Relaxed structures from a DFT study of interstitial H near the interface of SiO2 on Si(110)

They can include metastable forms and reference structures, such as a clean host or a free molecule. Learned potentials proposed many of the starting structures, and made any amorphous part.

A periodic cell (H7O73Si152, charge -1), relaxed in r2SCAN:
232
Lattice="10.8886 0 0 0 11.5491 0 -0.1241 0.8352 31.0585" pbc="T T T"
Si 1.52 4.103 0.533
Si 1.501 0.324 0.614
Si 7.928 2.166 0.624
Si 7.957 6.09 0.645
Si 2.865 6.052 0.682
Si 1.437 7.906 0.672
Si 2.725 9.876 0.706
Si 6.628 0.216 0.832
Si 2.907 2.208 0.767
Si 6.672 4.139 0.849
Si 8.069 9.932 0.808
Si 6.683 8.044 0.858
Si 9.503 2.205 2.432
Si 0.03 4.121 2.434
Si 0.015 0.304 2.493
Si 9.52 6.047 2.451
Si -0.004 7.965 2.551
Si 9.542 9.915 2.622
Si 4.07 6.047 2.699
Si 3.994 9.891 2.694
Si 5.35 0.256 2.764
Si 4.053 2.213 2.789
Si 5.402 4.125 2.784
Si 5.383 8 2.777
Si 1.294 0.287 4.507
Si 8.188 2.201 4.453
Si 1.289 4.132 4.475
Si 8.192 6.047 4.461
Si 1.3 7.97 4.532
Si 6.82 0.276 4.579
Si 2.639 2.211 4.62
Si 6.838 4.126 4.599
Si 2.656 6.049 4.56
Si 6.83 7.976 4.6
Si 2.639 9.904 4.582
Si 8.184 9.905 4.56
Si 9.502 2.2 6.424
Si 10.854 4.13 6.43
Si 9.5 6.055 6.432
Si 5.429 0.281 6.483
Si 10.86 0.279 6.457
Si 4.06 2.207 6.496
Si 5.437 4.127 6.492
Si 4.06 6.047 6.462
Si 5.429 7.974 6.494
Si 10.86 7.974 6.475
Si 4.059 9.903 6.473
Si 9.508 9.902 6.497
Si 1.347 0.277 8.381
Si 6.775 0.278 8.41
Si 2.708 2.203 8.414
Si 8.14 2.201 8.363
Si 1.342 4.126 8.36
Si 6.78 4.126 8.414
Si 2.711 6.05 8.391
Si 8.137 6.055 8.365
Si 1.352 7.976 8.392
Si 6.773 7.977 8.425
Si 2.714 9.903 8.41
Si 8.136 9.901 8.41
Si 4.058 2.201 10.341
Si 9.508 2.195 10.287
Si -0.023 4.125 10.284
Si 5.424 4.125 10.336
Si 4.065 6.053 10.32
Si 9.513 6.056 10.282
Si -0.012 7.98 10.319
Si 9.512 9.9 10.32
Si -0.013 11.822 10.308
Si 5.424 11.826 10.338
Si 5.427 7.979 10.357
Si 4.061 9.901 10.35
Si 2.675 2.188 12.243
Si 8.161 2.199 12.227
Si 1.332 4.129 12.216
Si 6.8 4.128 12.243
Si 2.689 6.056 12.226
Si 8.161 6.055 12.211
Si 6.804 11.815 12.246
Si 1.337 7.984 12.261
Si 6.803 7.982 12.277
Si 2.696 9.91 12.275
Si 8.175 9.899 12.259
Si 1.308 11.815 12.263
Si 4.083 2.183 14.125
Si 9.525 2.192 14.148
Si -0.025 4.122 14.14
Si 5.406 4.122 14.142
Si 4.074 6.066 14.125
Si 9.507 6.062 14.139
Si -0.018 7.982 14.201
Si 5.425 7.979 14.201
Si 4.062 9.893 14.211
Si 9.506 9.9 14.208
Si -0.012 11.821 14.243
Si 5.433 11.82 14.16
Si 1.467 4.091 15.969
Si 6.775 4.087 16.038
Si 8.06 6.047 15.994
Si 2.713 6.059 16.028
Si 2.799 2.152 16.073
Si 8.217 2.191 16.087
Si 8.073 9.895 16.084
Si 1.386 11.825 16.13
Si 6.794 11.85 16.075
Si 1.319 7.972 16.16
Si 6.699 7.985 16.187
Si 2.721 9.887 16.169
H 9.82 0.447 16.398
Si 9.514 5.931 17.797
Si 0.161 4.17 17.857
Si 10.754 11.811 17.921
Si 4.135 2.186 18.022
Si 9.608 2.316 17.977
Si 5.455 4.121 17.994
Si 4.026 5.986 17.968
Si 10.688 7.948 18.002
Si 9.404 9.93 17.981
Si 5.462 11.791 18.013
Si 5.284 7.935 18.161
Si 3.994 9.97 18.179
O 8.611 5.549 19.139
H 3.22 2.202 19.203
O 8.648 2.804 19.243
O 0.989 4.336 19.298
O 3.084 5.95 19.321
O 0.788 11.582 19.349
O 6.455 11.701 19.333
O 6.385 4.156 19.366
O 8.521 10.013 19.39
O 3.095 10.284 19.538
O 6.1 7.651 19.596
Si 7.96 4.185 19.725
Si 1.893 5.33 20.206
Si 0.277 7.916 20.287
Si 1.703 10.677 20.307
Si 7.435 10.819 20.261
O 1.032 6.56 20.807
O 1.038 9.267 20.766
H 9.837 7.92 20.933
Si 6.102 8.174 21.115
O 6.628 9.703 21.123
O 8.202 4.225 21.3
O 8.096 11.857 21.316
O 2.501 4.507 21.452
O 1.916 11.48 21.701
O 4.617 8.194 21.783
O 6.975 7.205 22.107
O 3.108 2.096 22.375
O 4.958 3.987 22.367
Si 3.36 3.687 22.513
Si 8.712 4.624 22.75
Si 7.706 0.831 22.79
O 6.629 2.029 22.779
Si 2.074 0.975 22.912
O 9.192 6.178 22.858
O 9.954 3.718 23.216
Si 8.09 7.289 23.293
O 0.715 1.706 23.421
Si 6.091 3.419 23.39
Si 4.431 8.328 23.383
O 8.399 8.884 23.455
O 9.037 1.268 23.572
O 6.998 11.187 23.593
O 7.372 4.378 23.656
O 3.172 9.25 23.752
Si 10.211 2.297 23.951
O 2.933 4.058 24.046
O 4.127 6.854 24.007
O 5.791 8.942 24.036
Si 7.203 9.726 24.199
O 2.669 11.76 24.222
H 0.372 9.187 24.474
O 0.765 10.047 24.631
Si 2.366 10.253 24.735
O 5.335 3.257 24.829
O 7.804 6.877 24.86
Si 3.889 3.793 25.335
Si 3.607 6.691 25.535
O 10.127 2.557 25.562
O 2.002 6.955 25.628
O 7.573 9.923 25.763
O 10.283 7.174 25.914
O 9.07 4.902 26.13
O 3.995 5.225 26.101
Si 8.803 6.497 26.08
H 6.677 0.715 26.302
O 3.246 2.678 26.297
O 2.857 10.024 26.272
O 4.359 7.841 26.376
Si 9.462 3.452 26.732
Si 0.804 7.041 26.708
Si 6.761 10.89 26.792
O 5.293 10.283 26.981
Si 4.056 9.277 27.061
O 8.125 2.81 27.4
O 8.138 7.055 27.441
O 1.362 1.305 27.577
Si 2.641 2.277 27.725
O 0.873 5.758 27.663
O 1.024 8.302 27.681
O 10.471 3.588 27.997
O 7.475 10.859 28.244
O 9.858 12.022 28.353
O 2.172 3.627 28.498
O 9.691 9.419 28.498
O 3.733 1.482 28.622
Si 0.792 4.465 28.603
O 3.839 8.899 28.626
O 7.367 4.96 28.706
O 5.923 2.841 28.847
Si 7.445 3.361 28.765
Si 7.409 6.559 28.786
Si 0.535 12.121 28.752
O 5.899 7.15 28.862
Si 0.366 9.177 28.85
O 1.113 10.614 28.92
Si 8.931 10.796 28.888
Si 4.748 8.001 29.629
Si 4.8 2.057 29.691
O 8.296 2.919 30.086
O 8.287 6.988 30.093
O 0.668 1.333 30.178
O 0.557 4.873 30.152
O 0.483 8.504 30.313
O 3.755 6.998 30.429
O 5.525 0.893 30.546
O 8.858 10.875 30.496
O 5.505 9.001 30.645
H 3.537 10.712 30.618
O 4.003 3.038 30.701
H 5.591 5.037 30.774

A periodic cell (H7O73Si152, net moment 1 μB), relaxed in r2SCAN:
232
Lattice="10.8886 0 0 0 11.5491 0 -0.1241 0.8352 31.0585" pbc="T T T"
Si 1.533 4.096 0.528
Si 1.508 0.31 0.605
Si 7.933 2.152 0.619
Si 7.97 6.076 0.63
Si 2.877 6.044 0.675
Si 1.446 7.893 0.668
Si 2.733 9.864 0.696
Si 6.636 0.202 0.825
Si 2.913 2.195 0.757
Si 6.681 4.127 0.839
Si 8.079 9.92 0.802
Si 6.698 8.029 0.852
Si 9.512 2.193 2.423
Si 0.039 4.109 2.427
Si 9.529 6.033 2.44
Si 0.022 0.291 2.485
Si 0.004 7.952 2.546
Si 9.552 9.902 2.614
Si 4.081 6.035 2.691
Si 4.002 9.877 2.684
Si 5.355 0.243 2.755
Si 4.06 2.2 2.779
Si 5.41 4.112 2.773
Si 5.392 7.987 2.768
Si 8.195 2.188 4.44
Si 8.199 6.034 4.448
Si 1.303 0.274 4.497
Si 1.297 4.119 4.466
Si 2.663 6.036 4.549
Si 1.307 7.956 4.524
Si 8.191 9.892 4.548
Si 6.827 0.263 4.566
Si 2.646 2.198 4.608
Si 6.846 4.113 4.587
Si 6.839 7.962 4.589
Si 2.645 9.889 4.57
Si -0.023 0.266 6.445
Si 9.509 2.187 6.409
Si 10.859 4.117 6.419
Si 4.068 6.034 6.45
Si 9.506 6.041 6.42
Si 5.434 0.268 6.468
Si 4.067 2.195 6.483
Si 5.442 4.115 6.478
Si -0.024 7.959 6.465
Si 5.435 7.96 6.479
Si 4.066 9.889 6.458
Si 9.516 9.888 6.482
Si 8.142 2.19 8.342
Si 1.347 4.115 8.349
Si 1.356 0.263 8.366
Si 6.783 0.263 8.393
Si 2.712 2.192 8.398
Si 6.785 4.115 8.399
Si 2.717 6.036 8.377
Si 8.142 6.042 8.352
Si 1.357 7.96 8.381
Si 6.779 7.962 8.409
Si 2.719 9.886 8.393
Si 8.142 9.886 8.393
Si 4.067 2.188 10.32
Si 9.512 2.189 10.261
Si -0.019 4.119 10.274
Si 5.429 4.114 10.322
Si 4.069 6.039 10.308
Si 9.51 6.045 10.275
Si -0.005 7.961 10.309
Si 5.433 7.962 10.341
Si 4.066 9.884 10.332
Si 9.521 9.881 10.301
Si -0.018 11.813 10.286
Si 5.426 11.81 10.316
Si 2.689 2.187 12.225
Si 8.156 2.183 12.189
Si 1.338 4.121 12.207
Si 6.806 4.117 12.229
Si 2.703 6.042 12.224
Si 8.168 6.042 12.215
Si 8.175 9.878 12.229
Si 1.33 11.81 12.221
Si 6.811 11.794 12.218
Si 1.337 7.964 12.257
Si 6.798 7.969 12.266
Si 2.691 9.895 12.252
Si 4.105 2.163 14.099
Si 9.534 2.179 14.094
Si -0.004 4.102 14.144
Si 5.424 4.107 14.134
Si 4.09 6.061 14.125
Si 5.445 11.803 14.129
Si 9.511 6.036 14.152
Si -0.015 7.958 14.199
Si 5.397 8.008 14.174
Si 4.03 9.909 14.194
Si 9.507 9.877 14.174
Si -0.012 11.8 14.159
Si 1.528 4.037 15.946
Si 2.835 2.113 16.048
Si 8.212 2.201 16.018
Si 2.731 6.033 16.03
Si 8.001 6.084 15.967
Si 6.779 4.091 16.051
Si 8.086 9.898 16.06
Si 1.354 11.823 16.09
Si 6.791 11.849 16.055
Si 1.315 7.936 16.159
Si 6.662 8.013 16.164
Si 2.685 9.868 16.162
H 10.39 5.341 17.405
Si 9.626 2.295 17.923
Si 0.248 4.081 17.85
Si 4.146 2.171 18.019
Si 5.478 4.107 18.016
Si 4.042 5.973 17.97
Si 8.989 6.46 17.992
Si 10.698 8.015 18.014
Si 9.434 9.992 17.959
Si -0.018 11.828 18.018
Si 5.469 11.783 18.004
Si 5.282 7.936 18.152
Si 3.993 9.965 18.157
H 3.209 2.183 19.185
O 8.592 2.648 19.16
O 8.815 5.345 19.186
O 0.961 4.378 19.3
O 3.096 5.928 19.317
O 6.437 11.692 19.334
O 6.442 4.157 19.366
O 8.577 10.124 19.368
O 0.867 11.623 19.396
O 3.126 10.285 19.538
O 6.081 7.656 19.59
Si 8.011 4.049 19.734
Si 1.898 5.345 20.217
Si 0.277 7.937 20.305
Si 7.448 10.847 20.264
Si 1.769 10.671 20.353
O 1.048 6.588 20.799
O 1.054 9.283 20.766
H 9.84 7.949 20.95
Si 6.106 8.178 21.115
O 6.683 9.689 21.098
O 8.291 4.027 21.299
O 8.086 11.893 21.317
O 2.487 4.507 21.453
O 1.968 11.47 21.731
O 4.623 8.228 21.783
O 6.969 7.186 22.084
O 3.098 2.106 22.38
O 4.95 3.983 22.36
Si 3.353 3.695 22.524
Si 8.732 4.57 22.738
Si 7.696 0.83 22.808
O 6.587 1.997 22.807
O 9.176 6.136 22.769
Si 2.089 0.977 22.946
O 9.986 3.722 23.273
Si 8.098 7.249 23.264
O 0.708 1.676 23.423
Si 6.076 3.409 23.391
Si 4.446 8.334 23.392
O 8.419 8.842 23.434
O 9.023 1.288 23.579
O 7.37 4.36 23.611
O 7.028 11.149 23.583
O 3.205 9.276 23.769
Si 10.22 2.283 23.981
O 4.121 6.856 23.994
O 5.825 8.91 24.031
O 2.928 4.067 24.052
Si 7.238 9.691 24.196
O 2.689 11.773 24.251
H 0.362 9.21 24.633
O 0.782 10.072 24.609
O 5.33 3.274 24.833
O 7.835 6.824 24.826
Si 2.381 10.262 24.757
Si 3.883 3.801 25.346
Si 3.609 6.697 25.528
O 10.147 2.518 25.59
O 2.005 6.963 25.618
O 7.608 9.891 25.757
O 10.293 7.155 25.906
O 9.091 4.872 26.124
O 3.994 5.234 26.103
Si 8.818 6.466 26.068
O 3.241 2.681 26.299
O 2.854 10.018 26.293
H 6.727 12.242 26.273
O 4.37 7.845 26.36
Si 9.474 3.428 26.748
Si 0.813 7.02 26.706
Si 6.787 10.87 26.775
O 5.308 10.283 26.938
Si 4.074 9.277 27.057
O 8.131 2.789 27.401
O 8.138 7.03 27.418
O 1.369 1.288 27.573
O 0.892 5.725 27.641
Si 2.645 2.261 27.727
O 1.025 8.276 27.687
O 10.475 3.571 28.016
O 7.479 10.837 28.236
O 9.863 12.003 28.342
O 2.178 3.605 28.511
O 9.694 9.4 28.494
O 3.742 1.463 28.614
Si 0.801 4.45 28.606
O 3.866 8.901 28.621
O 7.374 4.944 28.7
Si 0.539 12.102 28.746
O 5.927 2.827 28.841
Si 7.449 3.345 28.764
Si 7.417 6.543 28.773
O 5.909 7.137 28.851
Si 0.367 9.158 28.852
O 1.117 10.595 28.917
Si 8.936 10.779 28.882
Si 4.764 7.991 29.623
Si 4.808 2.039 29.685
O 8.302 2.903 30.083
O 0.568 4.878 30.148
O 8.297 6.975 30.077
O 0.669 1.315 30.172
O 0.483 8.489 30.315
O 3.764 6.993 30.42
O 5.535 0.875 30.539
O 8.864 10.863 30.49
O 5.522 8.989 30.64
H 3.547 10.698 30.61
O 4.013 3.019 30.697
H 5.595 5.023 30.768

A periodic cell (H7O73Si152, charge -1), relaxed in r2SCAN:
232
Lattice="10.8886 0 0 0 11.5491 0 -0.1241 0.8352 31.0585" pbc="T T T"
Si 1.519 4.095 0.517
Si 1.503 0.319 0.603
Si 7.928 2.161 0.614
Si 7.959 6.085 0.628
Si 2.863 6.046 0.672
Si 1.436 7.901 0.667
Si 2.725 9.87 0.7
Si 6.629 0.212 0.825
Si 2.91 2.202 0.757
Si 6.673 4.135 0.838
Si 6.686 8.038 0.849
Si 8.071 9.929 0.795
Si 9.5 2.201 2.426
Si 0.029 4.116 2.424
Si 9.517 6.041 2.442
Si 0.013 0.3 2.484
Si -0.006 7.959 2.546
Si 9.54 9.91 2.612
Si 4.067 6.041 2.692
Si 3.993 9.886 2.689
Si 5.348 0.252 2.757
Si 4.051 2.209 2.782
Si 5.402 4.121 2.775
Si 5.382 7.994 2.768
Si 8.183 2.197 4.448
Si 1.291 0.283 4.502
Si 1.284 4.128 4.468
Si 8.188 6.043 4.454
Si 1.295 7.965 4.529
Si 6.814 0.272 4.574
Si 2.636 2.208 4.614
Si 6.832 4.122 4.595
Si 2.653 6.044 4.555
Si 6.825 7.971 4.595
Si 2.635 9.899 4.577
Si 8.18 9.901 4.551
Si 9.495 2.197 6.421
Si 10.848 4.127 6.424
Si 9.492 6.051 6.429
Si 5.422 0.278 6.479
Si 10.853 0.277 6.454
Si 4.053 2.205 6.494
Si 5.431 4.124 6.491
Si 4.054 6.043 6.461
Si 5.423 7.971 6.491
Si 10.853 7.969 6.472
Si 4.051 9.899 6.471
Si 9.502 9.899 6.489
Si 1.339 0.275 8.38
Si 6.768 0.276 8.406
Si 2.699 2.203 8.412
Si 8.133 2.201 8.361
Si 1.331 4.125 8.357
Si 6.771 4.125 8.418
Si 2.703 6.046 8.391
Si 8.129 6.052 8.366
Si 1.341 7.971 8.393
Si 6.765 7.973 8.424
Si 2.703 9.898 8.408
Si 8.128 9.898 8.402
Si 4.05 2.203 10.339
Si 9.496 2.198 10.29
Si -0.033 4.128 10.285
Si 5.419 4.125 10.346
Si 4.053 6.047 10.325
Si 9.494 6.053 10.292
Si -0.022 7.973 10.323
Si 4.053 9.897 10.345
Si 9.502 9.895 10.315
Si -0.028 11.822 10.307
Si 5.412 11.825 10.332
Si 5.415 7.974 10.356
Si 2.675 2.199 12.25
Si 8.136 2.198 12.223
Si 1.319 4.131 12.219
Si 8.14 6.049 12.226
Si 2.693 6.05 12.245
Si 8.15 9.895 12.243
Si 1.324 11.816 12.243
Si 6.783 11.814 12.243
Si 6.773 4.125 12.271
Si 1.33 7.975 12.265
Si 6.78 7.979 12.283
Si 2.692 9.899 12.276
Si 4.071 2.198 14.14
Si 9.505 2.184 14.138
Si -0.042 4.121 14.14
Si 4.083 6.049 14.147
Si 5.438 4.111 14.217
Si 9.487 6.064 14.156
Si -0.025 7.973 14.203
Si 5.406 7.986 14.214
Si 4.038 9.902 14.224
Si 9.494 9.888 14.179
Si -0.029 11.814 14.174
Si 5.41 11.827 14.156
Si 1.434 4.102 15.974
Si 2.703 6.055 16.038
Si 8.076 6.058 16.038
Si 2.758 2.164 16.076
Si 8.21 2.19 16.088
Si 8.069 9.903 16.06
Si 1.323 11.839 16.111
Si 6.782 11.853 16.062
Si 6.82 4.092 16.173
Si 1.303 7.966 16.166
Si 6.703 7.984 16.19
Si 2.67 9.894 16.174
H 7.981 4.13 17.875
Si 0.135 4.188 17.872
Si 9.478 5.956 17.898
Si 4.094 2.168 18.032
Si 9.626 2.301 18.024
Si 4.004 5.972 17.987
Si 10.69 7.964 18.013
Si 9.422 9.955 17.955
Si -0.046 11.811 18.049
Si 5.447 11.792 18.001
Si 5.426 4.099 18.081
Si 5.27 7.923 18.144
Si 3.993 9.962 18.159
H 3.169 2.115 19.204
O 1.01 4.328 19.285
O 8.714 5.67 19.336
O 3.052 5.999 19.333
O 8.523 10.074 19.342
O 6.419 11.698 19.331
O 8.741 2.629 19.371
O 0.867 11.565 19.402
O 6.328 4.121 19.456
Si 7.992 4.144 19.528
O 6.069 7.653 19.581
O 3.143 10.262 19.556
Si 1.873 5.338 20.213
Si 7.424 10.831 20.247
Si 0.266 7.924 20.304
Si 1.778 10.634 20.364
O 0.984 6.549 20.809
O 1.085 9.242 20.796
H 9.828 7.989 20.942
Si 6.087 8.169 21.104
O 6.647 9.686 21.092
O 8.192 4.153 21.178
O 8.086 11.851 21.307
O 2.484 4.516 21.453
O 1.968 11.452 21.738
O 4.601 8.226 21.774
O 6.934 7.192 22.098
O 4.939 3.987 22.343
O 3.092 2.102 22.372
Si 3.349 3.693 22.508
Si 8.698 4.592 22.601
Si 7.687 0.827 22.779
O 6.582 1.996 22.773
O 9.172 6.155 22.762
Si 2.074 0.981 22.932
O 9.946 3.713 23.144
Si 8.087 7.25 23.249
Si 6.09 3.42 23.345
O 0.693 1.689 23.396
Si 4.43 8.34 23.378
O 8.4 8.849 23.423
O 9.012 1.277 23.561
O 7.381 4.367 23.563
O 7.009 11.161 23.577
O 3.183 9.276 23.761
Si 10.191 2.312 23.908
O 2.931 4.059 24.045
O 4.11 6.864 23.991
O 5.797 8.93 24.032
Si 7.219 9.699 24.177
O 2.66 11.782 24.254
H 0.378 9.187 24.504
O 0.769 10.053 24.637
Si 2.369 10.266 24.749
O 5.352 3.287 24.803
O 7.818 6.844 24.822
Si 3.905 3.8 25.321
O 10.127 2.572 25.523
Si 3.602 6.694 25.522
O 1.997 6.956 25.619
O 7.593 9.897 25.743
O 10.281 7.172 25.907
O 9.07 4.899 26.133
O 3.997 5.231 26.091
Si 8.801 6.488 26.057
O 3.276 2.678 26.289
O 2.859 10.029 26.285
H 6.694 12.245 26.261
O 4.356 7.84 26.367
Si 9.467 3.444 26.711
Si 0.801 7.034 26.699
Si 6.778 10.874 26.761
O 5.309 10.271 26.962
Si 4.066 9.276 27.053
O 8.135 2.799 27.391
O 8.124 7.051 27.414
O 1.378 1.298 27.563
Si 2.656 2.273 27.708
O 0.873 5.748 27.652
O 1.025 8.291 27.68
O 10.483 3.567 27.975
O 7.486 10.86 28.219
O 9.87 12.019 28.34
O 2.182 3.62 28.484
O 9.695 9.416 28.491
O 3.742 1.476 28.614
Si 0.796 4.451 28.585
O 3.849 8.9 28.62
O 7.374 4.953 28.698
Si 0.547 12.116 28.736
O 5.934 2.834 28.844
Si 7.456 3.354 28.753
Si 7.41 6.553 28.766
Si 0.369 9.172 28.843
O 5.899 7.139 28.855
O 1.121 10.608 28.912
Si 8.937 10.797 28.872
Si 4.751 7.995 29.62
Si 4.807 2.051 29.682
O 8.304 2.914 30.079
O 0.559 4.857 30.136
O 8.287 6.986 30.076
O 0.678 1.328 30.165
O 0.48 8.503 30.309
O 3.755 6.996 30.422
O 5.526 0.885 30.541
O 8.852 10.879 30.481
O 5.509 8.994 30.638
H 3.54 10.703 30.615
O 4.009 3.03 30.696
H 5.587 5.032 30.767

A periodic cell (H7O73Si152, charge -1), relaxed in r2SCAN:
232
Lattice="10.8886 0 0 0 11.5491 0 -0.1241 0.8352 31.0585" pbc="T T T"
Si 1.526 4.104 0.532
Si 1.506 0.321 0.61
Si 7.932 2.161 0.621
Si 7.968 6.085 0.631
Si 2.871 6.051 0.682
Si 1.442 7.903 0.668
Si 2.731 9.873 0.699
Si 6.632 0.211 0.826
Si 2.91 2.206 0.762
Si 6.679 4.137 0.841
Si 8.078 9.931 0.808
Si 6.698 8.038 0.857
Si 9.51 2.201 2.424
Si 0.038 4.117 2.43
Si 9.529 6.042 2.438
Si 0.022 0.3 2.488
Si 0.003 7.961 2.545
Si 9.551 9.911 2.618
Si 4.079 6.043 2.695
Si 4.002 9.885 2.685
Si 5.355 0.251 2.757
Si 4.059 2.209 2.781
Si 5.409 4.121 2.775
Si 5.392 7.995 2.77
Si 8.196 2.196 4.443
Si 8.201 6.042 4.448
Si 1.304 0.282 4.5
Si 1.297 4.126 4.469
Si 1.308 7.964 4.525
Si 6.828 0.271 4.569
Si 2.648 2.206 4.611
Si 6.847 4.121 4.588
Si 2.664 6.043 4.553
Si 6.84 7.97 4.59
Si 2.647 9.897 4.572
Si 8.192 9.9 4.553
Si -0.02 0.273 6.449
Si 9.511 2.194 6.411
Si -0.026 4.125 6.421
Si 9.508 6.048 6.42
Si 5.438 0.274 6.472
Si 4.07 2.202 6.485
Si 5.445 4.122 6.48
Si 4.07 6.041 6.453
Si -0.02 7.965 6.466
Si 5.439 7.967 6.482
Si 4.069 9.895 6.461
Si 9.519 9.894 6.486
Si 8.147 2.197 8.344
Si 1.361 0.269 8.369
Si 6.789 0.268 8.395
Si 2.717 2.198 8.4
Si 1.351 4.121 8.35
Si 6.789 4.122 8.4
Si 2.722 6.042 8.381
Si 8.148 6.048 8.353
Si 1.361 7.965 8.383
Si 6.783 7.968 8.409
Si 2.724 9.892 8.397
Si 8.148 9.891 8.397
Si 4.077 2.191 10.319
Si 9.518 2.196 10.262
Si -0.013 4.127 10.276
Si 5.436 4.12 10.324
Si 4.076 6.046 10.311
Si 9.512 6.052 10.279
Si 0.001 7.965 10.311
Si 5.444 7.966 10.344
Si 4.074 9.887 10.334
Si 9.527 9.886 10.306
Si -0.012 11.819 10.288
Si 5.435 11.812 10.317
Si 2.7 2.19 12.222
Si 8.162 2.188 12.189
Si 1.353 4.124 12.203
Si 6.815 4.125 12.229
Si 2.713 6.049 12.228
Si 8.183 6.045 12.226
Si 8.183 9.878 12.235
Si 1.336 11.814 12.222
Si 6.82 11.795 12.219
Si 1.343 7.969 12.258
Si 6.806 7.969 12.27
Si 2.698 9.899 12.253
Si 4.125 2.171 14.09
Si 9.543 2.186 14.09
Si 0.015 4.102 14.136
Si 5.439 4.12 14.137
Si 4.102 6.072 14.127
Si 5.45 11.804 14.127
Si 9.524 6.027 14.161
Si -0.007 7.951 14.197
Si 5.417 8.017 14.184
Si 4.036 9.906 14.195
Si 9.509 9.871 14.186
Si -0.012 11.8 14.158
Si 1.535 4.017 15.944
Si 2.849 2.108 16.029
Si 8.214 2.225 16.01
Si 6.818 4.144 16.034
Si 2.723 6.024 16.018
Si 8.084 6.116 16.024
Si 6.805 11.863 16.046
Si 8.085 9.905 16.073
Si 1.365 11.822 16.079
Si 1.295 7.92 16.175
Si 6.682 8.003 16.18
Si 2.67 9.853 16.154
H 10.483 5.429 17.416
Si 0.231 4.152 17.831
Si 9.647 2.333 17.898
Si 4.045 5.971 17.949
Si 4.166 2.186 17.994
Si 5.502 4.121 17.986
Si 10.593 7.952 17.963
Si 9.454 10.002 17.959
Si 5.467 11.787 17.983
Si -0.013 11.853 17.998
Si 5.268 7.942 18.134
Si 3.987 9.971 18.137
Si 8.601 6.704 18.21
H 3.229 2.204 19.16
O 8.609 2.641 19.151
O 8.851 5.327 19.154
O 6.456 4.155 19.347
O 0.992 4.345 19.287
O 3.121 5.906 19.314
O 6.422 11.688 19.326
O 8.617 10.192 19.38
O 0.872 11.663 19.385
O 3.135 10.323 19.528
O 5.918 7.665 19.646
Si 8.032 4.054 19.703
Si 1.893 5.348 20.188
Si 0.257 7.943 20.228
Si 1.761 10.683 20.324
Si 7.452 10.866 20.253
O 1.043 6.603 20.742
O 1.046 9.288 20.702
H 9.846 7.964 20.932
Si 6.047 8.222 21.136
O 6.703 9.698 21.093
O 8.28 4.015 21.285
O 8.056 11.921 21.323
O 2.453 4.538 21.467
O 1.945 11.457 21.733
O 4.584 8.338 21.839
O 6.891 7.215 22.118
O 3.058 2.12 22.373
O 4.914 3.998 22.361
Si 3.316 3.71 22.517
Si 8.705 4.584 22.712
O 9.127 6.157 22.748
Si 7.661 0.852 22.807
O 6.538 2.005 22.814
Si 2.053 0.983 22.928
O 9.962 3.756 23.28
Si 8.051 7.262 23.261
O 0.665 1.681 23.4
Si 6.047 3.427 23.382
Si 4.422 8.383 23.441
O 8.387 8.851 23.451
O 8.977 1.328 23.59
O 7.345 4.373 23.593
O 7.009 11.168 23.594
O 3.167 9.295 23.845
Si 10.192 2.308 23.97
O 4.11 6.889 24.014
O 2.901 4.074 24.055
O 5.796 8.95 24.101
Si 7.222 9.715 24.215
O 2.648 11.807 24.259
H 0.356 9.234 24.588
O 0.75 10.101 24.692
O 5.315 3.305 24.835
O 7.806 6.828 24.828
Si 2.351 10.309 24.803
Si 3.863 3.82 25.342
Si 3.575 6.714 25.535
O 10.141 2.536 25.585
O 1.968 6.964 25.609
O 7.615 9.928 25.772
O 10.264 7.169 25.912
O 9.071 4.885 26.132
O 3.962 5.25 26.107
Si 8.791 6.476 26.065
H 6.686 0.71 26.297
O 3.236 2.695 26.302
O 2.847 10.091 26.339
O 4.307 7.864 26.39
Si 9.465 3.439 26.743
Si 0.785 7.035 26.703
Si 6.777 10.886 26.792
O 5.313 10.269 26.969
Si 4.048 9.303 27.084
O 8.124 2.798 27.402
O 8.113 7.043 27.416
O 1.362 1.304 27.576
Si 2.637 2.279 27.728
O 0.868 5.748 27.653
O 1.014 8.295 27.678
O 10.466 3.583 28.014
O 7.475 10.864 28.252
O 9.859 12.02 28.349
O 2.168 3.624 28.509
O 9.687 9.415 28.499
O 3.732 1.479 28.619
Si 0.789 4.465 28.607
O 3.846 8.923 28.648
O 7.362 4.954 28.7
Si 0.536 12.117 28.75
O 5.921 2.836 28.842
Si 7.443 3.356 28.763
Si 7.4 6.554 28.773
Si 0.362 9.172 28.85
O 5.892 7.148 28.853
O 1.111 10.609 28.919
Si 8.934 10.796 28.891
Si 4.753 8.004 29.633
Si 4.801 2.051 29.687
O 8.297 2.914 30.082
O 8.284 6.987 30.074
O 0.669 1.328 30.176
O 0.558 4.885 30.152
O 0.484 8.498 30.311
O 3.76 6.999 30.428
O 5.529 0.887 30.541
O 8.868 10.877 30.498
O 5.522 8.998 30.645
H 3.543 10.711 30.611
O 4.008 3.034 30.698
H 5.596 5.032 30.767
